Relaxed crystal structures

Tm2S3 (R-3c), relaxed in PBE:
{"group": "R-3c", "cell": {"a": 6.798, "c": 18.339}, "sites": [["Tm", "12c", 0, 0, 0.1506], ["S", "18e", 0.3026, 0, 0.25]]}

TmS (Fm-3m), relaxed in PBE:
{"group": "Fm-3m", "cell": {"a": 5.429}, "sites": [["Tm", "4a", 0, 0, 0], ["S", "4b", 0.5, 0.5, 0.5]]}

TmP (Fm-3m), relaxed in PBE:
{"group": "Fm-3m", "cell": {"a": 5.582}, "sites": [["Tm", "4a", 0, 0, 0], ["P", "4b", 0.5, 0.5, 0.5]]}

LiTmS2 (R-3m), relaxed in PBE:
{"group": "R-3m", "cell": {"a": 3.856, "c": 18.49}, "sites": [["Li", "3a", 0, 0, 0], ["Tm", "3b", 0, 0, 0.5], ["S", "6c", 0, 0, 0.2493]]}

TmScS3 (Pnma), relaxed in PBE:
{"group": "Pnma", "cell": {"a": 6.949, "b": 9.543, "c": 6.338}, "sites": [["Tm", "4c", 0.1019, 0.25, 0.9569], ["Sc", "4b", 0, 0, 0.5], ["S", "4c", 0.4488, 0.25, 0.1495], ["S", "8d", 0.3161, 0.0745, 0.676]]}

Tm2Sc3S5 (R-3m), relaxed in PBE:
{"group": "R-3m", "cell": {"a": 3.754, "c": 45.916}, "sites": [["Sc", "3a", 0, 0, 0], ["Sc", "6c", 0, 0, 0.1984], ["Tm", "6c", 0, 0, 0.4004], ["S", "6c", 0, 0, 0.1023], ["S", "6c", 0, 0, 0.3012], ["S", "3b", 0, 0, 0.5]]}

Tm2Mg3S5 (R-3m), relaxed in PBE:
{"group": "R-3m", "cell": {"a": 3.707, "c": 47.383}, "sites": [["Mg", "3a", 0, 0, 0], ["Mg", "6c", 0, 0, 0.1985], ["Tm", "6c", 0, 0, 0.4008], ["S", "6c", 0, 0, 0.1033], ["S", "6c", 0, 0, 0.3019], ["S", "3b", 0, 0, 0.5]]}

Tm3Sc4S8 (R-3m), relaxed in PBE:
{"group": "R-3m", "cell": {"a": 7.482, "c": 18.492}, "sites": [["Tm", "9e", 0.5, 0, 0], ["Sc", "3b", 0, 0, 0.5], ["Sc", "9d", 0.5, 0, 0.5], ["S", "6c", 0, 0, 0.2466], ["S", "18h", 0.5007, 0.4993, 0.247]]}

ScS (P63/mmc), relaxed in PBE:
{"group": "P6_3/mmc", "cell": {"a": 3.644, "c": 12.409}, "sites": [["Sc", "4f", "1/3", "2/3", 0.1164], ["S", "2a", 0, 0, 0], ["S", "2d", "1/3", "2/3", 0.75]]}

TmScS2 (P-3m1), relaxed in PBE:
{"group": "P-3m1", "cell": {"a": 3.661, "c": 6.656}, "sites": [["Tm", "1a", 0, 0, 0], ["Sc", "1b", 0, 0, 0.5], ["S", "2d", "1/3", "2/3", 0.2609]]}

Tm2MgS4 (Fd-3m), relaxed in PBE:
{"group": "Fd-3m", "origin": 2, "cell": {"a": 11.059}, "sites": [["Mg", "8a", 0.125, 0.125, 0.125], ["Tm", "16d", 0.5, 0.5, 0.5], ["S", "32e", 0.2555, 0.2555, 0.2555]]}

Tm3Sc3S8 (R-3m), relaxed in PBE:
{"group": "R-3m", "cell": {"a": 7.479, "c": 18.301}, "sites": [["Tm", "9e", 0.5, 0, 0], ["Sc", "9d", 0.5, 0, 0.5], ["S", "6c", 0, 0, 0.2464], ["S", "18h", 0.5027, 0.4973, 0.2473]]}

Tm3S4 (Pm-3m), relaxed in PBE:
{"group": "Pm-3m", "cell": {"a": 5.401}, "sites": [["Tm", "3c", 0, 0.5, 0.5], ["S", "1b", 0.5, 0.5, 0.5], ["S", "3d", 0.5, 0, 0]]}

Ca3Tm2S5 (R-3m), relaxed in PBE:
{"group": "R-3m", "cell": {"a": 3.924, "c": 48.773}, "sites": [["Ca", "3a", 0, 0, 0], ["Ca", "6c", 0, 0, 0.2005], ["Tm", "6c", 0, 0, 0.3995], ["S", "6c", 0, 0, 0.0979], ["S", "6c", 0, 0, 0.2989], ["S", "3b", 0, 0, 0.5]]}

Tm3Sc4S8 (P4/mmm), relaxed in PBE:
{"group": "P4/mmm", "cell": {"a": 5.307, "c": 10.624}, "sites": [["Tm", "1c", 0.5, 0.5, 0], ["Tm", "1b", 0, 0, 0.5], ["Tm", "1d", 0.5, 0.5, 0.5], ["Sc", "4i", 0, 0.5, 0.2382], ["S", "2f", 0, 0.5, 0], ["S", "2e", 0, 0.5, 0.5], ["S", "2g", 0, 0, 0.2464], ["S", "2h", 0.5, 0.5, 0.2496]]}
